Relaxed structures from a DFT study of an O vacancy near the interface of nitrided SiO2 on the polar faces of 4H-SiC

They can include metastable forms and reference structures, such as a clean host or a free molecule. Learned potentials proposed many of the starting structures, and made any amorphous part.

A periodic cell (C83H3N13O61Si122, charge -2), relaxed in r2SCAN:
282
Lattice="11.0972 0 0 -0.4268 11.089 0 -0.4669 -0.38 26.8402" pbc="T T T"
C 7.976 0.709 0.514
C 6.248 6.488 0.537
C 2.012 2.054 0.711
C 10.124 2.956 0.749
C 3.271 7.288 0.697
C 0.22 7.95 0.698
C 1.189 5.054 0.841
N 8.345 8.787 0.82
N 5.378 9.559 0.831
N 4.985 1.379 0.905
N 7.07 3.606 0.914
N 9.217 5.82 0.945
N 2.425 10.244 0.928
N 10.522 10.969 0.869
N 4.15 4.273 0.967
Si 7.076 10.003 1.224
Si 9.715 1.149 1.282
Si 6.671 1.899 1.333
Si 5.81 4.789 1.349
Si 7.966 7.065 1.267
Si 5.024 7.834 1.258
Si 10.02 9.283 1.255
Si 4.125 10.752 1.348
Si 1.549 0.322 1.351
Si 3.733 2.583 1.361
Si 0.746 3.329 1.411
Si 8.761 4.121 1.398
Si 2.913 5.511 1.419
Si -0.188 6.244 1.448
Si 1.982 8.547 1.351
C 1.557 0.375 3.235
C 9.666 1.135 3.189
C 6.691 1.861 3.217
C 3.692 2.585 3.249
C 5.836 4.839 3.235
C 7.93 7.047 3.18
C 4.968 7.774 3.175
C 1.974 8.497 3.231
C 10.099 9.231 3.173
C 7.11 10.031 3.156
C 4.125 10.729 3.233
C 0.724 3.332 3.278
C 8.81 4.085 3.264
C 2.855 5.561 3.282
C -0.147 6.284 3.293
Si 6.259 0.142 3.845
Si 8.387 2.353 3.849
Si 9.647 7.523 3.849
Si 6.679 8.292 3.804
Si 3.691 9.003 3.846
Si 8.819 10.486 3.814
Si 3.272 0.86 3.876
Si 0.279 1.598 3.861
Si 5.413 3.093 3.864
Si 2.434 3.826 3.893
Si 10.518 4.562 3.893
Si 7.538 5.329 3.871
Si 4.563 6.062 3.871
Si 1.564 6.784 3.882
Si 0.697 9.733 3.855
C 6.683 8.272 5.733
C 8.823 10.474 5.728
C 6.264 0.13 5.758
C 3.276 0.865 5.774
C 0.287 1.601 5.76
C 8.4 2.343 5.756
C 5.419 3.091 5.761
C 2.433 3.826 5.781
C 10.533 4.56 5.779
C 7.54 5.318 5.766
C 4.566 6.053 5.767
C 1.57 6.781 5.78
C 9.664 7.528 5.753
C 3.699 8.995 5.758
C 0.709 9.728 5.756
Si 1.565 0.363 6.38
Si 9.676 1.103 6.368
Si 6.694 1.855 6.386
Si 3.715 2.594 6.39
Si 0.72 3.328 6.385
Si 8.815 4.079 6.377
Si 5.838 4.818 6.394
Si 2.861 5.556 6.392
Si -0.15 6.298 6.381
Si 7.96 7.042 6.385
Si 4.985 7.775 6.387
Si 1.991 8.506 6.399
Si 10.098 9.249 6.382
Si 7.116 9.988 6.372
Si 4.129 10.722 6.392
C 1.568 0.363 8.269
C 9.673 1.101 8.258
C 6.689 1.86 8.286
C 3.717 2.601 8.278
C 0.72 3.335 8.275
C 8.81 4.086 8.261
C 5.832 4.819 8.295
C 2.863 5.56 8.281
C -0.151 6.306 8.269
C 7.964 7.041 8.292
C 4.979 7.774 8.292
C 1.989 8.508 8.305
C 10.101 9.255 8.289
C 7.111 9.989 8.279
C 4.125 10.723 8.297
Si -0.133 -0.109 8.919
Si 7.968 0.624 8.913
Si 4.983 1.363 8.923
Si 2.017 2.079 8.877
Si 10.078 2.837 8.852
Si 7.114 3.59 8.917
Si 4.128 4.325 8.935
Si 1.147 5.093 8.879
Si 9.251 5.803 8.914
Si 6.257 6.544 8.927
Si 3.274 7.279 8.941
Si 0.276 8.019 8.933
Si 8.395 8.769 8.921
Si 5.405 9.492 8.93
Si 2.415 10.231 8.939
C 2.028 2.071 10.745
C 10.074 2.839 10.709
C 1.15 5.106 10.75
C -0.125 -0.096 10.834
C 7.97 0.631 10.816
C 4.978 1.366 10.825
C 7.12 3.598 10.819
C 9.257 5.802 10.825
C 6.26 6.546 10.834
C 0.264 8.02 10.849
C 8.397 8.78 10.826
C 5.397 9.485 10.839
C 4.13 4.329 10.855
C 3.267 7.271 10.853
C 2.408 10.226 10.857
Si 0.717 3.336 11.156
Si 9.69 1.148 11.425
Si 6.687 1.871 11.432
Si 8.851 4.061 11.431
Si 7.977 7.048 11.43
Si 7.101 10.001 11.444
Si 1.58 0.397 11.497
Si 3.687 2.596 11.461
Si 5.85 4.822 11.47
Si 2.827 5.545 11.491
Si -0.131 6.277 11.484
Si 4.969 7.754 11.485
Si 1.971 8.49 11.483
Si 10.104 9.279 11.465
Si 4.123 10.726 11.459
C 0.726 3.324 12.886
C 9.711 1.169 13.329
C 6.668 1.883 13.31
C 7.988 7.058 13.304
C 7.099 10.01 13.341
C 3.678 2.607 13.378
C 8.888 4.051 13.357
C 5.894 4.83 13.398
C 2.817 5.502 13.444
C -0.14 6.251 13.448
C 4.958 7.719 13.419
C 1.953 8.482 13.381
C 10.102 9.31 13.387
C 4.125 10.709 13.361
C 1.585 0.415 13.497
Si 6.24 0.161 13.946
Si 0.343 1.828 13.913
Si 8.394 2.357 13.909
Si 2.206 3.734 13.909
Si -0.389 4.381 13.902
Si 7.653 5.33 13.926
Si 3.672 8.98 13.929
Si 8.797 10.553 13.938
Si 3.326 0.887 14.012
Si 5.409 3.127 13.992
Si 9.667 7.582 13.958
Si 6.688 8.263 13.966
Si 4.547 5.963 14.067
Si 1.552 6.727 14.087
Si 0.706 9.747 14.072
C 0.717 3.293 15.207
H 6.704 8.258 15.45
O 8.38 2.19 15.559
O 7.942 5.458 15.552
O 3.48 8.928 15.562
O 8.546 10.73 15.582
N 6.291 0.412 15.704
O 3.633 0.973 15.652
O 4.582 5.698 15.726
N 9.502 7.777 15.684
N 5.37 3.11 15.767
N 0.729 9.429 15.832
N 1.612 6.789 15.892
Si 7.92 0.753 16.18
Si 5.051 1.474 16.31
H 0.697 3.269 16.297
Si 2.121 8.431 16.295
Si 8.986 6.319 16.438
O 10.35 5.443 16.743
Si -0.629 8.784 16.712
Si 5.031 4.502 16.751
Si 0.593 6.267 17.22
O 7.943 0.857 17.765
O 6.159 5.14 17.758
O 8.248 6.758 17.784
O 0.005 7.696 17.758
O 2.569 8.417 17.832
O 4.919 1.547 17.942
O 3.934 3.956 17.87
O 9.774 9.718 17.851
Si 6.913 6.32 18.565
O 1.108 5.669 18.673
O 5.971 7.637 18.703
Si 4.018 2.621 18.799
O 0.291 0.677 18.872
O 2.54 2.001 19.009
Si 10.02 10.488 19.247
Si 7.627 0.376 19.258
O 6.045 10.319 19.3
Si 2.462 8.855 19.365
O 2.079 10.426 19.381
Si 1.741 0.75 19.6
Si 5.542 8.82 19.726
O 9.006 -0.226 19.817
O 7.492 5.812 19.987
O 3.952 8.773 19.975
O 7.389 1.73 20.107
Si 0.71 6.372 20.121
O 1.427 7.854 20.128
O 4.602 2.873 20.289
O 10.174 6.207 20.367
O -0.368 9.825 20.588
O 8.979 3.831 20.87
Si 8.8 5.463 20.885
O 6.219 8.429 21.125
O 1.455 0.857 21.205
Si 7.947 2.656 21.328
O 1.371 5.664 21.432
Si 5.177 2.676 21.794
O 6.622 3.409 21.896
Si 0.249 10.664 21.863
O 5.474 1.112 22.128
O 7.742 10.203 22.221
O 8.625 1.704 22.446
O 8.398 5.888 22.394
Si 6.596 9.113 22.52
O 10.578 0.038 22.821
O 1.309 9.883 22.812
O 4.193 3.226 22.933
Si 9.004 0.234 23.023
Si 1.521 5.839 23.038
O 5.339 9.844 23.214
O 2.594 6.986 23.437
Si 5.316 0.273 23.509
O 7.079 7.946 23.468
O 2.072 4.472 23.664
O 0.108 6.173 23.735
Si 7.744 6.521 23.727
O 3.748 0.27 23.806
Si 3.379 3.731 24.24
Si 2.104 10.371 24.158
O 6.682 5.58 24.503
O 8.626 -0.026 24.584
O 6.175 0.902 24.739
O 8.91 6.851 24.761
Si 3.158 7.555 24.847
O 2.737 9.104 24.914
O 4.752 7.292 24.961
O 1.559 0.159 25.096
O 2.732 2.54 25.123
O 4.361 4.677 25.116
Si 10.287 6.115 25.073
O 0.013 2.232 25.172
O 8.329 2.366 25.272
O 9.959 4.529 25.351
Si 7.628 0.883 25.511
Si 5.42 5.882 25.487
Si 1.465 1.676 25.688
Si 9.77 2.957 25.78
O 2.533 6.733 26.101
O -0.128 7.147 26.137
H 0.784 4.673 26.592

A periodic cell (C83H3N13O61Si122, charge +2), relaxed in r2SCAN:
282
Lattice="11.0972 0 0 -0.4268 11.089 0 -0.4669 -0.38 26.8402" pbc="T T T"
C 7.973 0.709 0.508
C 6.249 6.489 0.535
C 2.009 2.049 0.702
C 10.122 2.946 0.741
C 3.257 7.274 0.667
C 0.227 7.936 0.666
C 1.189 5.045 0.834
N 8.347 8.777 0.824
N 5.389 9.55 0.842
N 4.986 1.365 0.901
N 7.073 3.601 0.915
N 9.22 5.811 0.941
N 2.433 10.242 0.925
N 10.525 10.964 0.864
N 4.153 4.264 0.97
Si 7.977 7.046 1.246
Si 5.014 7.83 1.231
Si 10.023 9.284 1.241
Si 7.086 10.01 1.197
Si 1.557 0.319 1.327
Si 9.713 1.139 1.256
Si 6.663 1.895 1.305
Si 3.733 2.572 1.342
Si 5.813 4.781 1.339
Si 1.984 8.559 1.332
Si 4.124 10.748 1.33
Si 0.746 3.319 1.393
Si 8.76 4.121 1.373
Si 2.913 5.496 1.401
Si -0.188 6.234 1.425
C 7.111 10.024 3.141
C 1.558 0.367 3.226
C 9.669 1.13 3.173
C 6.692 1.853 3.205
C 3.692 2.579 3.241
C 5.833 4.83 3.231
C 7.933 7.042 3.174
C 4.966 7.766 3.156
C 1.977 8.488 3.215
C 10.104 9.226 3.165
C 4.124 10.726 3.225
C 0.725 3.326 3.266
C 8.81 4.08 3.251
C 2.854 5.555 3.272
C -0.149 6.276 3.279
Si 6.257 0.138 3.841
Si 8.386 2.35 3.848
Si 9.646 7.525 3.839
Si 6.677 8.29 3.803
Si 3.695 9.004 3.84
Si 0.694 9.735 3.846
Si 8.814 10.486 3.8
Si 3.266 0.861 3.868
Si 0.279 1.6 3.853
Si 5.406 3.091 3.852
Si 2.431 3.82 3.886
Si 10.521 4.551 3.885
Si 7.528 5.325 3.859
Si 4.561 6.056 3.862
Si 1.562 6.777 3.88
C 6.259 0.13 5.75
C 8.395 2.343 5.748
C 9.659 7.525 5.743
C 6.676 8.273 5.726
C 0.706 9.725 5.748
C 8.818 10.472 5.716
C 3.273 0.862 5.767
C 0.283 1.597 5.751
C 5.416 3.09 5.752
C 2.429 3.825 5.773
C 10.528 4.559 5.77
C 7.537 5.317 5.755
C 4.561 6.054 5.758
C 1.565 6.781 5.773
C 3.694 8.995 5.75
Si 1.565 0.36 6.375
Si 9.674 1.099 6.363
Si 6.691 1.851 6.384
Si 3.713 2.591 6.384
Si 0.72 3.325 6.381
Si 8.815 4.075 6.372
Si 5.837 4.815 6.388
Si 2.86 5.552 6.388
Si -0.15 6.293 6.378
Si 7.958 7.036 6.38
Si 4.981 7.77 6.387
Si 1.991 8.501 6.399
Si 10.096 9.243 6.376
Si 7.112 9.985 6.37
Si 4.127 10.718 6.389
C 9.67 1.097 8.248
C 1.566 0.357 8.261
C 6.687 1.857 8.28
C 3.717 2.598 8.27
C 0.718 3.331 8.267
C 8.807 4.084 8.252
C 5.831 4.816 8.284
C 2.861 5.557 8.273
C -0.154 6.303 8.261
C 7.961 7.038 8.281
C 4.975 7.771 8.285
C 1.988 8.505 8.302
C 10.099 9.251 8.277
C 7.108 9.987 8.273
C 4.122 10.721 8.291
Si 10.078 2.829 8.847
Si -0.133 -0.117 8.917
Si 7.97 0.619 8.914
Si 4.983 1.356 8.926
Si 2.021 2.071 8.875
Si 7.116 3.584 8.918
Si 4.132 4.32 8.934
Si 1.15 5.089 8.874
Si 9.252 5.797 8.914
Si 6.258 6.537 8.927
Si 3.275 7.27 8.943
Si 0.276 8.012 8.936
Si 8.396 8.761 8.92
Si 5.406 9.484 8.931
Si 2.417 10.225 8.944
C 2.031 2.062 10.739
C 10.068 2.833 10.698
C 1.149 5.106 10.738
C -0.125 -0.103 10.825
C 7.969 0.629 10.813
C 4.975 1.362 10.822
C 7.121 3.594 10.814
C 4.131 4.325 10.846
C 9.255 5.798 10.818
C 6.258 6.541 10.825
C 0.262 8.013 10.846
C 8.397 8.776 10.816
C 5.396 9.48 10.833
C 3.264 7.266 10.852
C 2.407 10.224 10.856
Si 0.708 3.338 11.147
Si 9.688 1.144 11.431
Si 6.679 1.874 11.442
Si 8.845 4.065 11.435
Si 7.971 7.048 11.437
Si 1.57 0.392 11.508
Si 3.686 2.6 11.469
Si 5.846 4.822 11.482
Si 2.825 5.54 11.497
Si -0.142 6.276 11.492
Si 4.966 7.75 11.497
Si 1.963 8.492 11.492
Si 10.098 9.279 11.476
Si 7.098 10 11.454
Si 4.12 10.726 11.468
C 0.727 3.318 12.871
C 9.712 1.166 13.324
C 6.67 1.882 13.308
C 8.891 4.044 13.35
C 7.986 7.057 13.298
C 7.094 10.007 13.337
C 3.679 2.608 13.374
C 5.895 4.829 13.393
C 2.815 5.498 13.438
C -0.14 6.245 13.444
C 4.955 7.719 13.415
C 1.953 8.476 13.373
C 10.099 9.307 13.381
C 4.123 10.709 13.357
C 1.581 0.41 13.495
Si 0.34 1.835 13.904
Si 8.391 2.357 13.932
Si 2.195 3.733 13.904
Si -0.388 4.379 13.912
Si 7.653 5.332 13.936
Si 3.665 8.98 13.944
Si 8.789 10.551 13.948
Si 6.238 0.162 13.967
Si 3.322 0.888 14.032
Si 5.409 3.13 14.014
Si 9.659 7.585 13.976
Si 6.684 8.264 13.98
Si 4.543 5.962 14.082
Si 1.549 6.728 14.113
Si 0.701 9.738 14.089
C 0.714 3.293 15.197
O 7.954 5.455 15.543
H 6.696 8.259 15.459
O 8.385 2.186 15.565
O 3.468 8.941 15.562
O 8.545 10.734 15.577
N 6.291 0.419 15.704
O 3.636 0.977 15.651
O 4.572 5.687 15.718
N 9.487 7.781 15.683
N 5.369 3.113 15.768
N 0.72 9.423 15.826
N 1.62 6.792 15.886
Si 7.92 0.75 16.208
Si 5.052 1.479 16.334
H 0.694 3.267 16.285
Si 2.119 8.436 16.319
Si 8.991 6.314 16.452
O 10.367 5.44 16.693
Si 10.455 8.787 16.727
Si 5.032 4.507 16.775
Si 0.598 6.258 17.226
O 6.168 5.15 17.748
O 0.004 7.688 17.743
O 7.933 0.854 17.78
O 8.262 6.741 17.794
O 2.569 8.41 17.842
O 9.763 9.72 17.849
O 3.929 3.954 17.868
O 4.922 1.555 17.952
Si 6.92 6.321 18.583
O 1.108 5.657 18.664
O 5.986 7.642 18.701
Si 4.013 2.626 18.819
O 0.301 0.663 18.868
O 2.543 1.996 19.015
Si 7.626 0.373 19.287
O 6.046 10.317 19.318
Si 10.022 10.487 19.255
Si 2.469 8.848 19.384
O 2.088 10.418 19.385
Si 1.746 0.741 19.608
Si 5.548 8.813 19.737
O 9.012 -0.224 19.827
O 7.496 5.806 19.998
O 3.959 8.756 19.983
O 7.391 1.731 20.127
Si 0.715 6.359 20.122
O 1.43 7.838 20.128
O 4.608 2.893 20.296
O 10.184 6.201 20.365
O -0.366 9.808 20.585
O 8.987 3.834 20.893
Si 8.81 5.463 20.891
O 6.224 8.412 21.135
O 1.457 0.842 21.212
Si 7.955 2.66 21.343
O 1.382 5.638 21.425
Si 5.183 2.684 21.798
O 6.628 3.406 21.921
Si 0.248 10.647 21.859
O 5.453 1.114 22.131
O 7.721 10.214 22.229
O 8.419 5.912 22.402
O 8.634 1.71 22.469
Si 6.585 9.114 22.522
O 10.581 0.018 22.828
O 1.304 9.864 22.819
O 4.197 3.237 22.942
Si 9.011 0.23 23.013
Si 1.528 5.824 23.021
O 5.319 9.834 23.217
O 2.599 6.975 23.432
Si 5.297 0.265 23.497
O 7.075 7.966 23.498
O 2.065 4.474 23.699
O 0.115 6.179 23.724
Si 7.749 6.542 23.718
O 3.737 0.261 23.836
Si 3.383 3.73 24.239
Si 2.09 10.36 24.154
O 6.687 5.591 24.5
O 8.643 -0.016 24.591
O 6.158 0.892 24.744
O 8.903 6.851 24.787
Si 3.144 7.56 24.828
O 2.7 9.093 24.946
Si 10.287 6.114 25.038
O 4.734 7.304 25
O 1.549 0.145 25.114
O 2.744 2.543 25.148
O 4.361 4.674 25.144
O 0.012 2.236 25.175
O 8.308 2.381 25.287
O 9.968 4.537 25.371
Si 7.618 0.886 25.469
Si 5.418 5.884 25.455
Si 1.469 1.672 25.659
Si 9.763 2.958 25.749
O 2.522 6.717 26.104
O -0.118 7.154 26.128
H 0.78 4.66 26.584

A periodic cell (C83H3N13O61Si122, charge -2), relaxed in r2SCAN:
282
Lattice="11.0972 0 0 -0.4268 11.089 0 -0.4669 -0.38 26.8402" pbc="T T T"
C 7.993 0.709 0.554
C 2.036 2.054 0.722
C 3.329 7.292 0.707
C 0.234 7.943 0.688
C 10.14 2.933 0.808
C 6.333 6.566 0.802
N 5.02 1.384 0.932
C 1.225 5.059 0.873
N 8.385 8.804 0.888
N 5.423 9.567 0.886
N 10.557 10.97 0.907
N 7.114 3.621 0.964
N 4.2 4.294 0.964
N 9.26 5.821 1.01
N 2.467 10.252 0.955
Si 7.112 10.006 1.248
Si 9.739 1.134 1.308
Si 6.692 1.928 1.346
Si 3.777 2.609 1.35
Si 5.875 4.881 1.323
Si 7.978 7.057 1.328
Si 5.096 7.799 1.276
Si 2.026 8.542 1.325
Si 10.049 9.279 1.285
Si 1.592 0.322 1.365
Si 0.776 3.332 1.423
Si 8.782 4.144 1.421
Si 2.967 5.522 1.41
Si 4.164 10.751 1.363
Si -0.159 6.249 1.464
C 9.694 1.135 3.221
C 6.72 1.865 3.246
C 4.989 7.801 3.233
C 2.005 8.503 3.236
C 10.14 9.242 3.213
C 7.14 10.034 3.194
C 1.589 0.381 3.26
C 3.723 2.599 3.26
C 0.756 3.337 3.298
C 8.841 4.093 3.3
C 5.863 4.833 3.272
C 2.894 5.57 3.295
C -0.107 6.292 3.323
C 8.005 7.068 3.27
C 4.151 10.743 3.26
Si 6.708 8.292 3.846
Si 8.847 10.486 3.838
Si 6.288 0.147 3.871
Si 3.301 0.879 3.885
Si 0.31 1.609 3.88
Si 8.415 2.361 3.881
Si 5.439 3.115 3.876
Si 2.467 3.839 3.903
Si 10.554 4.567 3.914
Si 7.555 5.346 3.891
Si 4.605 6.074 3.885
Si 1.605 6.791 3.899
Si 9.692 7.54 3.893
Si 3.723 9.012 3.869
Si 0.733 9.738 3.867
C 6.284 0.143 5.786
C 3.298 0.881 5.791
C 0.308 1.612 5.782
C 8.42 2.356 5.786
C 5.44 3.099 5.786
C 2.456 3.84 5.799
C 10.557 4.574 5.805
C 7.565 5.33 5.797
C 4.589 6.067 5.794
C 1.598 6.797 5.802
C 9.701 7.542 5.798
C 6.706 8.288 5.776
C 3.714 9.015 5.79
C 0.735 9.741 5.778
C 8.846 10.484 5.758
Si 1.59 0.375 6.391
Si 9.697 1.114 6.386
Si 6.713 1.866 6.405
Si 3.738 2.607 6.401
Si 0.744 3.341 6.4
Si 8.838 4.092 6.394
Si 5.861 4.83 6.406
Si 2.888 5.569 6.405
Si -0.118 6.311 6.402
Si 7.988 7.054 6.404
Si 5.003 7.789 6.405
Si 2.016 8.519 6.418
Si 10.126 9.261 6.404
Si 7.136 10.001 6.397
Si 4.148 10.736 6.408
C 1.591 0.37 8.283
C 9.696 1.11 8.277
C 6.713 1.868 8.308
C 3.74 2.609 8.293
C 0.743 3.342 8.293
C 8.834 4.094 8.28
C 5.855 4.827 8.31
C 2.884 5.568 8.297
C -0.126 6.313 8.291
C 7.988 7.049 8.313
C 4.999 7.783 8.312
C 2.011 8.516 8.327
C 10.126 9.266 8.31
C 7.134 10 8.305
C 4.146 10.734 8.316
Si -0.111 -0.101 8.931
Si 7.992 0.634 8.93
Si 5.004 1.373 8.936
Si 2.041 2.085 8.885
Si 10.099 2.844 8.864
Si 7.137 3.599 8.93
Si 4.152 4.333 8.942
Si 1.171 5.101 8.889
Si 9.274 5.81 8.928
Si 6.279 6.552 8.939
Si 0.297 8.027 8.949
Si 8.418 8.777 8.936
Si 5.427 9.5 8.942
Si 3.295 7.284 8.953
Si 2.436 10.24 8.951
C 10.09 2.841 10.721
C -0.105 -0.092 10.845
C 7.993 0.638 10.836
C 4.997 1.371 10.839
C 2.049 2.074 10.754
C 7.143 3.603 10.834
C 1.169 5.112 10.758
C 9.276 5.806 10.84
C 6.279 6.55 10.844
C 8.419 8.784 10.838
C 4.151 4.334 10.86
C 3.284 7.276 10.869
C 0.283 8.023 10.867
C 5.419 9.489 10.851
C 2.428 10.234 10.871
Si 0.736 3.34 11.157
Si 9.713 1.149 11.44
Si 6.705 1.878 11.444
Si 8.869 4.069 11.442
Si 7.994 7.053 11.44
Si 1.594 0.399 11.503
Si 3.709 2.606 11.464
Si 5.869 4.827 11.48
Si 2.849 5.546 11.493
Si -0.118 6.282 11.493
Si 4.99 7.756 11.496
Si 1.988 8.5 11.492
Si 10.122 9.285 11.481
Si 7.124 10.004 11.457
Si 4.145 10.73 11.465
C 0.736 3.333 12.884
C 9.728 1.175 13.344
C 6.688 1.888 13.317
C 8 7.063 13.309
C 7.114 10.013 13.348
C 3.692 2.616 13.377
C 8.903 4.054 13.37
C 5.906 4.836 13.399
C 2.827 5.508 13.438
C 4.97 7.727 13.425
C 1.969 8.489 13.382
C 10.115 9.317 13.396
C 4.14 10.714 13.36
C 1.594 0.42 13.501
C -0.128 6.258 13.454
Si 0.361 1.843 13.908
Si 8.408 2.361 13.939
Si 2.216 3.74 13.898
Si -0.372 4.388 13.912
Si 7.662 5.337 13.934
Si 3.684 8.986 13.941
Si 6.259 0.164 13.953
Si 3.337 0.892 14.01
Si 5.426 3.132 13.999
Si 9.676 7.589 13.973
Si 6.701 8.268 13.979
Si 8.807 10.558 13.956
Si 4.554 5.966 14.067
Si 1.567 6.735 14.097
Si 0.721 9.747 14.083
C 0.738 3.305 15.206
H 6.712 8.264 15.46
O 3.64 0.973 15.634
O 8.39 2.19 15.58
O 7.94 5.466 15.551
O 3.483 8.942 15.566
O 8.556 10.742 15.593
N 6.303 0.41 15.696
O 4.555 5.679 15.708
N 9.494 7.791 15.685
N 5.383 3.107 15.76
N 0.737 9.431 15.832
N 1.625 6.795 15.877
Si 7.922 0.753 16.214
Si 5.059 1.466 16.299
H 0.725 3.28 16.296
Si 2.132 8.434 16.315
Si 8.969 6.337 16.453
O 10.342 5.457 16.705
Si -0.626 8.79 16.717
Si 5.014 4.496 16.753
Si 0.597 6.259 17.2
O 6.117 5.176 17.737
O 0.021 7.692 17.733
O 7.909 0.859 17.791
O 3.907 3.916 17.828
O 8.201 6.782 17.77
O 2.597 8.401 17.837
O 9.769 9.707 17.848
O 4.899 1.505 17.907
O 1.126 5.652 18.622
Si 6.862 6.353 18.57
O 5.939 7.68 18.709
Si 3.988 2.574 18.759
O 0.257 0.665 18.866
O 2.503 1.971 18.956
Si 7.605 0.384 19.306
O 6.008 10.343 19.333
O 2.043 10.405 19.346
Si 10.001 10.471 19.257
Si 2.456 8.839 19.379
Si 1.713 0.73 19.587
O 8.981 -0.267 19.805
Si 5.526 8.837 19.778
O 7.431 5.818 19.968
O 3.932 8.791 20.014
O 7.419 1.744 20.147
O 10.109 6.208 20.143
Si 0.652 6.362 20.059
O 1.406 7.827 20.093
O 4.641 2.765 20.2
O -0.381 9.811 20.588
Si 8.774 5.539 20.841
O 8.87 3.904 20.949
O 1.44 0.841 21.189
O 6.244 8.451 21.154
Si 7.868 2.701 21.398
O 1.163 5.633 21.398
Si 5.059 2.564 21.754
O 6.479 3.335 21.949
Si 0.222 10.663 21.868
O 5.451 1.018 22.13
O 7.627 10.363 22.193
O 8.557 6.186 22.284
O 8.617 1.799 22.519
Si 6.608 9.159 22.55
O 3.793 2.866 22.681
O 10.532 0.058 22.789
O 1.267 9.886 22.825
Si 8.967 0.298 23.029
Si 1.246 5.725 23.016
O 5.315 9.796 23.263
Si 4.898 5.761 23.425
Si 5.281 0.219 23.531
O 1.733 4.28 23.507
O 2.171 6.924 23.525
O 7.302 8.119 23.51
Si 7.702 6.563 23.62
O -0.182 6.037 23.704
O 3.723 0.203 23.876
O 6.512 5.559 23.875
Si 3.127 3.599 23.972
Si 2.068 10.306 24.193
O 4.594 7.199 24.362
O 8.627 -0.012 24.595
O 4.191 4.624 24.562
O 6.147 0.856 24.769
Si 3.079 7.464 24.754
O 8.665 6.586 24.905
O 2.646 9.019 24.94
O 2.613 2.503 25.066
Si 10.134 6.029 25.115
O 1.52 0.079 25.154
O -0.072 2.099 25.219
O 8.275 2.349 25.351
Si 7.598 0.856 25.521
O 9.982 4.442 25.48
Si 1.419 1.614 25.684
Si 9.736 2.887 25.829
O 2.65 6.695 26.131
O -0.213 7.102 26.123
H 0.804 4.682 26.623
